Relaxed structures from a DFT study of P on Si's site next to a vacancy of Si in SiC (P63mc); 4H polytype, on the hexagonal site of Si and the quasi-cubic site of Si

They can include metastable forms, forms that only their symmetry keeps from distorting, and reference structures, such as a clean host or a free molecule. Many lattices were held, and may come from another functional. Learned potentials proposed many of the starting structures, and made any amorphous part.

A supercell with the defect (80 C, 1 P and 78 Si atoms, charge -1, net moment 2 μB), relaxed in HSE06:
159
Lattice="-6.1558 10.6622 0 7.6948 -2.6655 -10.0772 -12.3116 -5.3311 0" pbc="T T T"
Si 0.017 -5.344 -10.066
Si -6.157 0.009 -10.069
Si -3.079 0.02 -10.067
Si -7.687 2.66 -10.068
C -6.155 -5.329 -8.192
C -3.077 -5.33 -8.189
C -7.698 -2.668 -8.187
C -4.616 -2.663 -8.188
C -1.536 -2.663 -8.185
C 1.539 -2.665 -8.19
C 4.616 -2.66 -8.185
C -9.237 -0.002 -8.187
C -6.164 -0.006 -8.179
C -3.074 -0.002 -8.181
C 0.001 0.001 -8.189
C 3.08 0 -8.186
C -10.778 2.664 -8.188
C -7.705 2.663 -8.18
C -1.549 2.671 -8.212
C 1.541 2.664 -8.186
C -6.157 5.337 -8.181
C -3.079 5.322 -8.212
C -0.002 5.331 -8.187
C -4.635 2.657 -8.043
Si -4.617 -6.22 -7.566
Si -6.156 -3.552 -7.565
Si -3.076 -3.553 -7.565
Si 0 -3.557 -7.558
Si -7.697 -0.889 -7.558
Si -4.619 -0.883 -7.56
Si -1.541 -0.886 -7.558
Si 1.538 -0.889 -7.56
Si 4.62 -0.886 -7.555
Si -9.236 1.776 -7.559
Si -6.153 1.78 -7.567
Si -3.1 1.787 -7.585
Si -0.012 1.783 -7.572
Si 3.076 1.776 -7.557
Si -7.692 4.439 -7.561
Si -4.621 4.422 -7.584
Si -1.55 4.437 -7.571
Si 1.535 4.442 -7.559
Si -3.08 7.096 -7.573
Si -0.004 7.106 -7.56
C -7.686 -6.213 -5.654
C -9.235 -3.556 -5.661
C -6.157 -3.553 -5.669
C -3.079 -3.554 -5.667
C -10.777 -0.89 -5.661
C -7.701 -0.892 -5.662
C -4.619 -0.891 -5.656
C -1.537 -0.891 -5.66
C 1.541 -0.888 -5.664
C -12.315 1.777 -5.664
C -9.24 1.774 -5.663
C -3.07 1.77 -5.661
C -0.002 1.778 -5.669
C -10.774 4.441 -5.67
C -7.699 4.443 -5.656
C -1.544 4.442 -5.667
C -4.62 4.456 -5.66
C -6.158 7.111 -5.66
C -3.078 7.109 -5.671
C -6.175 1.767 -5.65
Si -4.619 -2.669 -5.054
Si -4.62 2.666 -5.065
Si -9.239 5.332 -5.055
Si -9.23 -5.331 -5.037
Si -6.141 -5.322 -5.038
Si -7.697 -2.664 -5.04
Si -1.538 -2.664 -5.038
Si -9.236 -0.001 -5.038
Si -6.162 0.001 -5.037
Si -3.075 0.003 -5.04
Si 0.002 0.002 -5.042
Si -10.774 2.664 -5.042
Si -7.699 2.662 -5.037
Si -1.543 2.664 -5.044
Si 1.537 2.665 -5.04
Si -6.154 5.333 -5.04
Si -3.082 5.333 -5.043
Si -0.005 5.331 -5.041
Si -4.615 7.996 -5.042
Si -1.54 7.999 -5.041
C -9.216 -5.334 -3.155
C -7.692 -2.666 -3.158
C -4.62 -2.715 -3.152
C 0.006 0 -3.151
C -13.845 2.681 -3.158
C -10.771 2.667 -3.16
C -4.617 2.666 -3.158
C -1.537 2.665 -3.15
C -3.076 5.337 -3.15
C -9.278 5.352 -3.152
C -10.77 -2.667 -3.148
C -12.312 0.003 -3.149
C -9.233 0 -3.149
C -6.15 -0.01 -3.147
C -3.081 -0.012 -3.148
C -7.701 2.674 -3.147
C -6.168 5.332 -3.148
C -12.241 5.372 -3.126
C -7.697 7.995 -3.147
C -4.615 7.997 -3.15
Si -10.759 -4.445 -2.512
Si -7.678 -4.436 -2.492
Si -12.309 -1.775 -2.518
Si -9.228 -1.779 -2.514
Si -6.165 -1.787 -2.511
Si -3.072 -1.784 -2.498
Si -13.847 0.901 -2.512
Si -10.772 0.894 -2.515
Si -7.694 0.889 -2.517
Si -4.614 0.89 -2.521
Si -1.537 0.887 -2.52
Si -9.247 3.55 -2.511
Si -15.382 3.557 -2.515
Si -12.298 3.563 -2.496
Si -6.153 3.554 -2.52
Si -3.078 3.556 -2.524
P -10.735 6.241 -2.473
Si -7.698 6.228 -2.498
Si -4.618 6.22 -2.518
Si -6.152 8.886 -2.518
C -10.581 6.329 -0.788
C -12.317 3.386 -0.67
C -13.993 6.295 -0.666
C -10.786 -4.448 -0.618
C -12.305 -1.772 -0.622
C -9.229 -1.769 -0.619
C -6.151 -1.774 -0.625
C -13.858 0.879 -0.619
C -10.761 0.888 -0.62
C -7.689 0.891 -0.623
C -4.615 0.892 -0.623
C -1.536 0.9 -0.624
C -15.394 3.551 -0.621
C -9.227 3.556 -0.625
C -6.149 3.554 -0.623
C -3.077 3.55 -0.625
C -7.659 6.212 -0.613
C -4.605 6.218 -0.623
C -9.221 8.92 -0.613
C -6.156 8.885 -0.623
Si -13.846 -2.66 -0.007
Si -10.765 -2.669 -0.005
Si -12.308 0.009 -0.004
Si -9.228 0.002 0
Si -6.153 -0.003 -0.004
Si -3.072 0.013 -0.001
Si -0.006 -0.001 -0.003
Si -7.694 2.669 -0.004
Si -4.615 2.663 -0.003
Si -9.251 5.349 -0.039
Si -6.141 5.331 0
Si -3.076 5.326 -0.003
Si -10.765 7.971 -0.039
Si -7.698 7.994 -0.003
Si -4.616 7.995 -0.002
